Relaxed surfaces of LaSrCaZnCu2Si3 (C2/m)

Miller indices refer to the conventional cell with roughly a = 7.2 Å, b = 12.5 Å, c = 8.7 Å, beta = 90.1°. A slab's termination, or an adsorbate's site, needn't be the most stable one. Unless it was free, the lattice is the bulk crystal's, which may come from another functional.

A (132) slab (8 Ca, 16 Cu, 8 La, 24 Si, 8 Sr and 8 Zn atoms), relaxed in r2SCAN:
72
Lattice="11.2973 0 0 0.0455 12.4963 0 0 0 24.9844" pbc="T T F"
Si 11.155 4.273 8.016
Si 11.064 12.468 7.996
Sr 2.24 2.067 8.099
Cu 5.373 6.26 8.101
Si 10.984 8.308 8.062
Zn 5.456 10.406 8.095
Cu 5.423 2.089 8.202
Sr 2.195 10.406 8.218
La 2.148 6.281 8.339
La 7.942 0.021 8.455
Ca 7.947 4.201 8.539
Ca 7.953 8.301 8.497
Zn 10.304 2.148 8.642
Si 4.781 4.179 8.688
Cu 10.286 10.403 8.702
Si 4.814 0.021 8.835
Cu 10.263 6.253 8.765
Si 4.765 8.313 8.761
Si 8.716 2.081 10.616
Zn 3.227 4.112 10.58
Si 8.802 6.225 10.646
Cu 3.259 8.351 10.595
Si 8.819 10.45 10.587
Cu 3.293 12.474 10.574
La 0.018 0.009 11.064
La 5.632 6.244 11.144
Sr 0.032 8.309 11.15
Ca 5.647 2.077 11.167
Sr 11.281 4.166 11.161
Ca 5.652 10.423 11.209
Si 2.493 6.28 11.549
Si 2.542 10.416 11.519
Cu 7.982 0.008 11.551
Si 2.488 2.01 11.559
Cu 8.013 4.158 11.57
Zn 8.031 8.354 11.566
Cu 1.015 2.081 13.414
Si 6.54 4.229 13.425
Cu 1.046 6.231 13.434
Zn 1.043 10.382 13.419
Si 6.581 12.455 13.435
Si 6.532 8.32 13.466
Sr 9.044 2.073 13.824
Ca 3.381 4.162 13.817
Ca 3.421 8.312 13.776
Sr 9.041 10.426 13.835
La 3.442 12.492 13.84
La 9.01 6.23 13.92
Si 0.226 0.014 14.338
Zn 5.801 2.127 14.405
Si 0.312 4.158 14.368
Cu 5.78 6.262 14.411
Si 0.254 8.286 14.397
Cu 5.815 10.384 14.389
Si 4.214 6.218 16.149
Si 4.309 10.422 16.223
Cu 10.108 12.482 16.219
Si 4.247 2.06 16.296
Zn 10.021 4.091 16.342
Cu 10.085 8.332 16.282
Ca 1.081 2.037 16.445
La 1.086 6.217 16.53
Ca 1.121 10.434 16.488
La 6.925 12.454 16.646
Cu 3.605 4.15 16.783
Sr 6.879 8.329 16.766
Sr 6.788 4.172 16.885
Zn 3.617 8.329 16.89
Si 9.387 10.427 16.922
Cu 3.701 12.476 16.883
Si 9.171 1.966 16.968
Si 9.306 6.268 16.988

A (10-1) slab (8 Ca, 16 Cu, 8 La, 24 Si, 8 Sr and 8 Zn atoms), relaxed in r2SCAN:
72
Lattice="11.3099 0 0 0 12.4437 0 0 0 25.0108" pbc="T T F"
Si 4.827 4.125 8
Zn 10.559 6.222 7.954
Si 4.827 8.319 8
Si 4.908 0 8.113
Sr 2.388 2.093 8.168
Cu 10.491 2.098 8.199
Cu 10.491 10.346 8.199
Sr 2.388 10.35 8.168
La 2.518 6.222 8.317
La 7.966 0 8.415
Ca 7.977 4.134 8.552
Ca 7.977 8.31 8.552
Cu 5.645 2.094 8.73
Zn 5.664 6.222 8.74
Cu 5.645 10.349 8.73
Si 11.036 0 8.773
Si 11.178 4.153 8.757
Si 11.178 8.291 8.757
Zn 1.347 0 10.553
Si 7.15 2.09 10.598
Cu 1.395 4.143 10.583
Cu 1.395 8.3 10.583
Si 7.15 10.354 10.598
Si 7.202 6.222 10.695
La 4.569 0 11.126
Sr 4.64 4.117 11.142
Sr 4.64 8.326 11.142
Ca 10.292 2.12 11.185
La 10.312 6.222 11.186
Ca 10.292 10.323 11.185
Si 2.129 6.222 11.499
Zn 7.942 0 11.584
Si 2.115 2.111 11.572
Cu 7.931 4.133 11.581
Cu 7.931 8.311 11.581
Si 2.115 10.332 11.572
Cu 3.596 2.089 13.43
Si 9.412 4.111 13.439
Zn 3.585 6.222 13.427
Si 9.412 8.333 13.439
Cu 3.596 10.355 13.43
Si 9.398 0 13.512
La 1.216 0 13.825
Ca 1.235 4.102 13.826
Ca 1.235 8.342 13.826
Sr 6.888 2.104 13.869
La 6.958 6.222 13.885
Sr 6.888 10.339 13.869
Si 4.326 0 14.316
Cu 10.132 2.079 14.428
Si 4.377 4.132 14.412
Si 4.377 8.311 14.412
Cu 10.132 10.365 14.428
Zn 10.18 6.222 14.458
Si 0.491 6.222 16.238
Zn 5.863 0 16.271
Si 0.349 2.069 16.254
Cu 5.882 4.128 16.28
Cu 5.882 8.316 16.28
Si 0.349 10.375 16.254
Ca 3.55 2.088 16.459
Ca 3.55 10.356 16.459
La 3.561 6.222 16.595
La 9.009 0 16.694
Cu 1.036 4.124 16.811
Sr 9.139 4.128 16.843
Cu 1.036 8.319 16.811
Sr 9.139 8.315 16.843
Si 6.619 6.222 16.898
Si 6.7 2.097 17.011
Si 6.7 10.347 17.011
Zn 0.968 0 17.057

A (13-2) slab (8 Ca, 16 Cu, 8 La, 24 Si, 8 Sr and 8 Zn atoms), relaxed in r2SCAN:
72
Lattice="11.2928 0 0 -0.0321 12.4964 0 0 0 24.9887" pbc="T T F"
Cu 0.401 0.013 8.048
Zn 0.388 4.172 7.958
Si 5.868 6.208 8.031
Cu 0.376 8.339 8.054
Si 5.627 10.471 8.136
Si 5.821 2.08 8.178
La 3.499 0.05 8.277
Sr 8.992 2.075 8.306
Ca 3.428 8.292 8.315
Ca 3.517 4.181 8.428
Sr 8.956 10.428 8.351
La 8.944 6.264 8.554
Si 0.975 2.077 8.731
Si 0.931 6.274 8.723
Zn 6.518 8.373 8.733
Si 0.934 10.424 8.661
Cu 6.573 4.155 8.78
Cu 6.525 12.492 8.847
Cu 2.523 2.107 10.538
Cu 2.476 6.232 10.532
Zn 2.542 10.381 10.524
Si 8.053 4.191 10.641
Si 8.049 12.463 10.645
Si 8.106 8.329 10.686
La 5.617 6.265 11.124
Sr -0.003 8.328 11.134
La 0 12.491 11.112
Ca 5.628 2.064 11.164
Sr 0.021 4.17 11.172
Ca 5.657 10.415 11.169
Si 3.256 0.045 11.503
Si 3.214 4.173 11.527
Zn 8.819 2.09 11.589
Cu 8.82 6.25 11.649
Si 3.218 8.264 11.569
Cu 8.805 10.406 11.604
Cu 4.715 12.482 13.34
Zn 4.748 4.146 13.4
Cu 4.73 8.327 13.385
Si 10.318 10.469 13.42
Si 10.353 2.064 13.462
Si 10.312 6.192 13.486
Sr 2.253 2.066 13.817
Ca 7.939 4.173 13.825
Ca 7.878 8.318 13.82
La 2.243 6.242 13.876
Sr 2.246 10.405 13.854
La 7.918 12.468 13.864
Si 5.515 2.046 14.347
Si 5.486 6.27 14.344
Si 5.429 10.403 14.303
Cu 11.092 0.004 14.457
Cu 11.044 4.13 14.45
Zn 10.993 8.352 14.464
Cu 7.01 6.241 16.141
Cu 6.994 2.082 16.209
Si 1.3 4.16 16.258
Si 1.308 8.309 16.327
Zn 7.018 10.36 16.255
Si 1.312 12.459 16.266
La 4.592 12.469 16.435
Ca 10.05 2.056 16.561
Sr 4.579 8.305 16.638
Sr 4.575 4.161 16.683
La 10.069 6.187 16.712
Ca 10.107 10.441 16.674
Si 7.747 4.157 16.811
Cu 1.874 6.224 16.941
Si 7.908 8.262 16.853
Cu 1.867 10.394 16.935
Si 7.7 0.028 16.957
Zn 1.887 2.064 17.031

A (101) slab (8 Ca, 16 Cu, 8 La, 24 Si, 8 Sr and 8 Zn atoms), relaxed in r2SCAN:
72
Lattice="11.3189 0 0 0 12.4437 0 0 0 25.0713" pbc="T T F"
Zn 10.949 0 7.931
Si 5.598 2.12 8.149
Cu 10.922 4.122 8.092
Cu 10.922 8.322 8.092
Si 5.598 10.323 8.149
Si 5.375 6.222 8.169
La 7.777 0 8.289
Sr 2.313 2.113 8.376
Ca 7.839 4.131 8.408
Ca 7.839 8.313 8.408
Sr 2.313 10.331 8.376
La 2.334 6.222 8.559
Si 10.449 6.222 8.698
Si 10.316 2.067 8.751
Cu 4.732 4.133 8.84
Cu 4.732 8.311 8.84
Si 10.316 10.377 8.751
Zn 4.743 0 8.88
Zn 8.845 6.222 10.542
Cu 8.763 2.075 10.564
Cu 8.763 10.369 10.564
Si 3.121 0 10.705
Si 3.221 4.121 10.689
Si 3.221 8.323 10.689
La 11.28 0 11.179
Ca 5.631 2.114 11.178
Sr 11.294 4.103 11.178
La 5.694 6.222 11.206
Sr 11.294 8.34 11.178
Ca 5.631 10.33 11.178
Si 8.074 0 11.485
Cu 2.445 2.08 11.642
Si 8.069 4.116 11.588
Si 8.069 8.328 11.588
Cu 2.445 10.363 11.642
Zn 2.455 6.222 11.725
Zn 6.556 0 13.346
Cu 6.566 4.142 13.429
Cu 6.566 8.302 13.429
Si 0.942 2.106 13.483
Si 0.942 10.338 13.483
Si 0.937 6.222 13.586
La 3.317 0 13.865
Sr 9.036 2.119 13.893
Ca 3.38 4.108 13.893
La 9.05 6.222 13.892
Ca 3.38 8.336 13.893
Sr 9.036 10.325 13.893
Si 5.79 2.101 14.382
Si 5.89 6.222 14.366
Si 5.79 10.343 14.382
Zn 0.166 0 14.529
Cu 0.248 4.147 14.507
Cu 0.248 8.297 14.507
Cu 4.278 2.089 16.231
Zn 4.267 6.222 16.191
Cu 4.278 10.355 16.231
Si 10.014 4.155 16.32
Si 10.014 8.289 16.32
Si 9.88 0 16.373
La 6.676 0 16.513
Ca 1.172 2.091 16.663
Sr 6.698 4.109 16.695
Sr 6.698 8.335 16.695
Ca 1.172 10.353 16.663
La 1.234 6.222 16.782
Si 3.636 0 16.902
Si 3.413 4.102 16.922
Si 3.413 8.342 16.922
Cu 9.408 2.1 16.98
Cu 9.408 10.344 16.98
Zn 9.381 6.222 17.14
